Relaxed structures from a DFT study of an O vacancy near the interface of amorphous HfO2 on amorphous InGaZnO4

They can include metastable forms and reference structures, such as a clean host or a free molecule. Learned potentials proposed many of the starting structures, and made any amorphous part.

A periodic cell (Ga40Hf80In40O319Zn40), relaxed in HSE06:
519
Lattice="11 11 0 -11 11 0 0 0 26.3517" pbc="T T T"
O -3.039 12.095 0.033
O 7.961 12.072 0.029
O 6.072 8.371 0.118
O -4.94 8.454 0.078
In 1.751 9.297 0.242
In -9.297 9.391 0.286
O 4.422 5.655 0.355
O 4.328 16.786 0.408
O 5.244 11.023 0.467
O -5.807 11.16 0.501
O 3.43 8.199 0.639
O -7.58 8.332 0.646
Ga 0.844 4.313 0.717
O -0.687 5.538 0.725
Ga 0.837 15.345 0.709
In -1.34 2.01 0.945
In -1.373 13.102 0.94
O -0.617 16.619 0.863
Zn 5.242 12.975 0.989
O 0.192 7.938 1.125
Zn -5.804 13.086 1.091
O 0.146 19.006 1.172
Zn -4.069 7.4 1.5
O -3.299 9.811 1.461
O 7.678 9.753 1.491
O -3.842 5.36 1.611
Zn 6.934 7.431 1.636
O -3.763 16.41 1.612
In -1.284 9.503 1.844
In 4.865 9.462 1.8
In -6.107 9.569 1.766
O 0.764 10.258 1.845
O 0.658 2.753 1.907
O -10.227 10.321 1.932
In 1.887 12.022 1.873
O 1.745 5.405 1.952
Zn -3.692 11.611 2.032
In -9.041 12.097 1.995
O 0.743 13.817 1.957
O 1.819 16.378 1.975
In -1.311 20.491 1.95
Ga -2.012 5.476 2.096
In 3.612 6.415 2.099
Zn 7.266 11.527 2.108
O -2.266 7.404 2.213
O 3.639 13.137 2.166
Ga -1.979 16.495 2.225
In 3.603 17.625 2.174
O -7.308 13.204 2.394
O 6.572 13.32 2.411
O -2.27 18.411 2.385
O -1.805 3.638 2.545
Ga 0.668 6.81 2.507
O -4.378 13.392 2.454
Ga 0.631 17.781 2.499
O -1.758 14.645 2.623
O -5.657 7.731 2.715
O 3.248 10.459 2.678
O 9.25 11.777 2.665
O -1.72 11.867 2.683
O 5.257 7.627 2.794
O -7.723 10.451 2.822
Zn 2.959 14.774 2.842
Zn -4.652 15.225 2.876
Zn 6.209 15.156 2.874
O 1.987 18.842 3.1
O 2.017 7.813 3.189
O 4.691 4.983 3.429
O 5.862 10.709 3.409
O -5.066 10.779 3.364
O 4.517 15.877 3.416
Ga 1.797 9.626 3.545
O -0.577 5.907 3.554
Ga -9.268 9.643 3.561
Zn 4.309 11.904 3.631
O -0.535 16.896 3.636
In 0.048 3.801 3.674
Zn 3.471 3.522 3.822
Zn -6.628 11.846 3.752
Zn 8.191 13.392 3.833
In 0.099 14.824 3.779
O -0.799 9.227 3.895
Zn -2.791 13.413 3.91
O -0.844 20.207 4.006
O 1.251 11.54 4.068
O -9.767 11.609 4.121
O -3.412 5.922 4.443
In -1.967 7.537 4.436
O 1.996 14.963 4.533
O -3.335 16.732 4.526
In -0.767 11.268 4.565
In 10.17 11.259 4.604
In -2.063 18.502 4.584
O 1.832 3.949 4.662
In 5.562 6.662 4.675
In -5.253 7.134 4.668
Ga -4.119 10.325 4.841
Ga 6.755 10.134 4.895
O 3.647 17.809 4.899
O -0.942 2.467 4.964
O 7.024 8.36 5.03
O -3.772 8.576 4.973
O 6.775 14.188 4.989
O 8.122 11.435 5.249
O -0.774 13.572 5.174
O -4.085 14.114 5.216
O 3.472 6.58 5.255
O 2.467 9.559 5.324
O -2.754 11.551 5.271
O 3.785 12.678 5.321
O -7.223 12.829 5.329
O -8.898 9.465 5.402
In 3.635 15.796 5.475
Ga -3.808 4.755 5.808
In 2.123 11.567 6.045
Zn 5.463 13.06 6.026
Ga -3.705 15.702 6.035
In -8.97 11.639 6.083
Ga 2.977 19.008 6.074
In 2.054 5.293 6.173
O -5.406 5.576 6.247
Ga 3.018 8.068 6.168
Zn -5.547 13.201 6.165
O -5.053 11.105 6.254
O -1.265 7.467 6.419
O 0.093 10.573 6.433
O 5.939 10.928 6.373
O -5.281 16.515 6.465
O -1.178 18.441 6.515
O -0.021 21.731 6.519
O -0.071 4.727 6.559
Ga -0.466 2.944 6.683
O -6.286 8.48 6.655
Zn 0.308 19.76 6.761
Zn 0.172 8.676 6.895
Ga -0.341 14.013 6.906
O 1.591 7.303 7.129
O 4.565 8.367 7.132
Ga -3.273 11.877 7.091
Ga 7.727 11.874 7.057
O -2.752 4.808 7.301
O 1.757 18.396 7.275
Ga -1.269 5.923 7.356
Ga -6.128 10.137 7.425
O 0.073 15.726 7.356
O 0.98 2.014 7.458
O 1.031 12.855 7.536
O 3.265 15.416 7.476
Zn -5.45 6.978 7.628
Ga 4.859 10.098 7.589
O -2.642 15.771 7.566
Ga -1.261 17.02 7.64
O -1.816 2.135 7.675
O -7.846 10.77 7.691
O 6.47 13.161 7.665
Zn 5.541 6.82 7.815
O 3.16 10.785 7.799
O -4.448 13.145 7.836
O -1.719 13.088 7.812
Zn 1.74 16.58 7.95
O -2.448 10.472 7.959
O 2.485 4.769 8.105
O 8.479 10.578 8.113
In -0.528 11.346 8.269
In 10.439 11.421 8.45
O -3.868 7.234 8.662
Zn 2.021 3.022 8.774
O 7.16 7.287 8.767
O 0.58 20.487 8.794
In -3.198 3.464 8.858
Zn 1.369 6.195 8.851
O 0.734 9.416 8.887
O -5.128 10.357 8.897
O -0.587 6.045 9.049
Zn 2.117 13.222 9.073
In -3.054 14.26 9.101
Ga 4.182 15.573 9.134
O 4.404 17.483 9.094
In -3.423 9.143 9.181
Ga -8.666 10.095 9.236
O 5.722 10.457 9.161
In 7.577 9.203 9.29
Ga 2.421 10.038 9.342
Zn 5.452 12.459 9.425
O -6.977 13.702 9.399
O -0.751 17.554 9.38
O 4.59 6.206 9.508
Zn -5.377 12.258 9.516
O 3.925 13.745 9.591
Ga -6.48 15.376 9.888
O 6.024 15.52 9.873
O 2.341 16.407 9.934
O -7.441 8.961 9.992
Ga -0.108 19.256 10.005
O 3.634 8.935 10.188
O -9.191 11.542 10.173
O 7.111 13.067 10.237
O -1.675 8.264 10.33
O -0.8 11.193 10.314
O 2.264 11.538 10.332
O -4.627 15.421 10.27
O 9.942 12.008 10.355
Ga 3.075 18.16 10.415
In -4.814 6.597 10.47
Ga -0.275 9.382 10.471
O -3.723 12.774 10.494
O -2.149 4.127 10.591
O -1.69 19.993 10.565
O 1.462 3.183 10.666
Ga -1.473 5.926 10.664
O 1.999 6.339 10.685
In 6.545 6.611 10.653
Ga 3.57 7.204 10.764
O 1.276 13.776 10.793
O -1.903 14.85 10.829
Ga -1.308 16.597 10.904
O -4.61 8.744 11.034
O 6.528 8.831 11.113
Ga 5.011 9.976 11.146
O -6.33 11.559 11.074
O 1.361 18.898 11.053
Ga -6.215 9.748 11.254
In 8.18 11.771 11.339
In -7.908 12.858 11.255
O 5.089 11.81 11.389
Ga 1.644 15.444 11.391
Zn 0.426 0.521 11.506
Zn 0.677 11.866 11.464
Ga 1.643 4.721 11.634
O -2.999 6.449 11.636
Zn 6.659 14.476 11.608
O 3.689 4.261 11.693
O -6.591 6.694 11.685
In 3.385 12.929 11.658
O -2.694 17.469 11.704
O 0.894 9.481 11.843
In -2.845 11.365 11.819
O -0.175 5.387 11.934
Zn -3.971 14.304 11.864
O 0.133 16.289 11.974
O 4.843 6.815 12.101
In -2.705 8.621 12.25
O 3.263 14.996 12.225
In -1.298 3.365 12.355
In -2.269 19.529 12.548
O 0.177 20.945 12.588
O 4.349 9.555 12.832
In -1.136 14.178 12.839
O -6.895 9.322 12.914
O 7.8 13.275 12.868
Ga 4.243 16.368 12.898
Ga 1.071 19.345 12.945
O -0.283 1.708 13.02
Ga 4.616 5.19 12.979
O 8.09 10.597 12.965
O -0.145 12.414 13.065
O -2.974 13.068 13.079
O 5.993 15.595 13.076
O -8.477 12.219 13.177
Ga 0.944 8.47 13.299
O -4.425 10.787 13.306
O -4.699 15.499 13.303
O 2.627 12.137 13.431
O 2.104 17.765 13.438
O -0.561 18.514 13.402
O 1.315 4.066 13.463
Zn -3.425 5.811 13.515
O 1.933 6.844 13.453
Zn 5.605 8.335 13.505
O -0.676 7.666 13.725
O 0.918 14.852 13.838
O -3.581 7.796 13.924
O 7.345 7.827 13.864
Zn -5.213 9.076 13.942
Zn 10.165 10.852 13.904
Zn -3.217 17 13.895
O -1.653 4.679 13.958
Zn -7.882 10.523 14.022
O -1.68 15.795 14.008
Hf 0.182 5.748 14.11
Zn 3.361 10.44 14.168
Hf 0.329 16.785 14.173
Hf 1.3 2.229 14.404
Hf 7.274 12.055 14.57
Hf 1.215 13.017 14.568
O 4.264 16.662 14.734
O 1.81 19.948 14.709
O 4.253 5.45 14.754
O 1.894 8.996 14.796
Hf -4.048 12.094 14.759
O -5.83 13.248 15.117
O 5.469 13.333 15.068
Hf 3.025 7.102 15.244
Zn -2.117 7.638 15.247
Hf 3.104 18.39 15.241
O 4.703 8.225 15.303
O 8.806 10.967 15.332
O -10.489 11.422 15.42
Hf 5.613 15.32 15.376
O -3.687 5.256 15.527
O -6.111 8.366 15.52
O -2.524 11.095 15.534
O -0.677 13.646 15.547
Hf -5.1 15.146 15.494
O -3.403 13.954 15.633
O -0.255 2.878 15.654
O 5.979 10.909 15.707
O 8.185 13.412 15.723
O 1.546 5.731 15.767
O 0.588 11.375 15.772
O 1.743 16.913 15.791
O 2.574 2.617 15.941
O -0.932 6.115 15.904
O -3.713 16.564 15.897
O -7.927 10.868 15.952
O -5.214 10.905 15.999
O 2.605 13.624 16.016
O -0.738 17.024 15.957
Hf -1.885 4.255 16.111
O 3.313 10.774 16.11
Hf -1.863 15.305 16.138
Hf -1.151 1.21 16.485
Hf -1.195 12.002 16.553
Hf -6.695 12.256 16.648
Hf 4.497 12.303 16.579
Hf 1.378 9.769 16.741
Hf -9.704 9.873 16.677
O -3.232 8.026 16.787
Hf 5.817 9.087 16.763
O 7.529 8.212 16.906
O 2.414 7.841 17.112
O -0.214 8.307 17.09
Hf -4.956 9.181 17.078
O 2.48 19.018 17.14
O -0.157 19.318 17.126
O 5.394 15.31 17.338
Hf 0.607 6.459 17.45
O -5.606 15.329 17.378
Hf 0.668 17.482 17.397
O -0.089 4.366 17.538
O 0.03 15.182 17.497
Hf 1.785 3.413 17.609
O 10.46 10.694 17.75
Hf 1.898 14.376 17.753
O -2.699 4.663 17.887
O 5.119 7.452 17.894
O -5.729 7.527 18.039
O -0.717 10.564 17.97
O -2.597 15.626 17.976
Hf -4.219 17.123 18.047
O -5.189 12.539 18.091
O 5.875 12.496 18.051
Hf -1.926 19.819 18.101
O -1.687 2.073 18.226
Hf -4.268 6.069 18.227
Hf -1.943 8.769 18.264
O -8.794 10.403 18.346
O -1.678 12.995 18.27
O -7.561 13.349 18.349
O -3.482 10.086 18.404
O 2.244 10.267 18.409
O 3.525 13.238 18.365
O 2.122 5.239 18.543
O 5.109 9.96 18.523
O -6.087 10.063 18.592
O 8.001 10.489 18.56
O 2.203 16.251 18.568
O 0.969 2.073 18.752
O 1.042 12.973 18.857
Hf 3.585 8.503 19.029
Hf -7.499 8.586 19.032
O -2.823 18.203 19.106
Hf -1.143 3.84 19.241
O -2.913 7.194 19.219
Hf 5.279 14.214 19.209
Hf -5.733 14.278 19.178
Hf -1.095 14.837 19.223
O -0.372 17.052 19.23
O -0.403 6.125 19.273
Hf 9.684 11.52 19.586
O -5.178 5.279 19.733
O 1.683 7.787 19.683
Hf -4.721 11.318 19.745
Hf -1.146 11.593 19.711
O -5.099 16.305 19.674
O 1.624 18.841 19.661
Hf 6.36 11.266 19.762
Hf 2.621 11.807 19.795
Hf -8.479 11.885 19.759
O -1.015 19.941 19.948
O -0.994 8.779 20.05
O -4.141 13.508 20.225
O 6.893 13.55 20.203
O -2.385 4.822 20.436
Hf 1.404 5.8 20.395
O -6.465 12.3 20.425
O 4.631 12.285 20.428
Hf 1.412 16.859 20.369
O -2.301 15.789 20.494
O 4.299 7.597 20.644
O 3.071 9.916 20.636
O -8.057 9.965 20.637
O -10.516 11.21 20.617
O -1.301 2.283 20.681
O 0.412 4.095 20.721
O -6.78 7.627 20.662
O -2.787 11.082 20.723
O 0.591 11.14 20.67
O 0.532 15.086 20.68
O -1.232 13.313 20.771
O 4.186 14.825 20.816
O -6.84 14.867 20.776
Hf -1.73 17.703 20.823
Hf -1.718 6.701 20.899
O 8.166 11.194 20.922
Hf 0.812 9.096 21.084
Hf 0.757 20.169 21.055
O 6.042 9.92 21.421
O -8.759 13.047 21.447
O -4.976 9.986 21.469
O 2.338 12.992 21.462
Hf 4.711 5.727 21.566
Hf 4.662 16.738 21.622
Hf -3.39 14.599 21.749
O 0.158 18.031 21.703
Hf -3.361 3.618 21.764
O 0.196 7.003 21.753
O -3.049 18.82 21.827
Hf 0.333 2.298 21.901
O -3.047 7.829 21.872
Hf 0.462 13.376 21.906
O 2.586 5.949 21.976
O 2.549 16.942 21.998
O -4.49 5.238 22.276
Hf 4.243 9.228 22.271
Hf -6.822 9.264 22.27
Hf -6.854 13.359 22.32
O -4.462 16.229 22.259
Hf -3.072 9.784 22.353
Hf 7.951 9.765 22.355
Hf 4.205 13.356 22.365
O 2.123 8.684 22.605
O -0.868 9.557 22.559
O 2.074 19.707 22.604
O -0.875 20.523 22.559
O -2.072 5.535 22.794
O -2.047 16.59 22.813
O 4.104 11.229 22.859
O -6.955 11.261 22.862
O -4.793 13.469 22.89
O 6.266 13.478 22.899
O -5.915 7.421 23.078
O 5.104 7.394 23.067
O -2.093 2.82 23.161
O 4.18 4.295 23.192
O -2.206 13.88 23.233
O 4.172 15.303 23.227
O 0.583 0.844 23.447
O 0.597 11.884 23.447
Hf 1.53 17.981 23.444
O 0.491 3.442 23.532
Hf 1.575 6.958 23.457
O 0.479 14.477 23.543
Hf -3.713 17.732 23.536
Hf -3.755 6.735 23.556
O -2.455 11.125 23.959
O 8.56 11.108 23.963
O -3.731 8.8 24.069
O 7.254 8.787 24.074
Hf -1.266 4.421 24.328
O 3.285 13.117 24.311
O -7.713 13.15 24.317
Hf -1.316 15.461 24.348
Hf -0.568 10.434 24.359
Hf -0.568 21.393 24.374
O 0.105 6.04 24.541
O -7.012 9.314 24.49
O 4.021 9.266 24.501
Hf 7.479 12.922 24.489
O -4.846 11.338 24.592
O 6.164 11.348 24.584
Hf -3.633 13.01 24.552
O 0.106 17.051 24.587
O 2.976 6.317 24.691
O 2.949 17.38 24.676
O -5.058 16.877 24.844
O -5.114 5.904 24.893
O 0.659 8.635 24.885
Hf 4.166 11.238 24.883
Hf -6.837 11.281 24.9
O 0.651 19.649 24.924
Hf 1.214 2.045 25.008
Hf 1.224 13.068 25.008
Hf 3.956 4.306 25.15
O -2.485 6.429 25.169
Hf 3.962 15.391 25.197
O -2.454 17.389 25.191
Hf 4.614 7.397 25.286
Hf -6.434 7.461 25.305
O -2.856 3.67 25.37
O -2.828 14.679 25.498
Hf -0.825 7.278 25.827
O -1.659 9.263 25.841
Hf -3.671 10.041 25.753
Hf 7.283 10.012 25.786
O -5.477 14.076 25.788
O 5.462 14.153 25.839
O -1.701 20.236 25.841
O -0.135 0.707 25.924
O -0.311 3.253 25.894
O -0.147 11.786 25.928
O -0.297 14.323 25.919
Hf -0.827 18.301 25.858
O 2.209 3.692 25.99
O 2.224 14.716 26.003
O 2.409 11.365 26.098
Zn -4.238 4.729 26.193
O -8.574 11.432 26.163
Zn -4.247 15.784 26.22
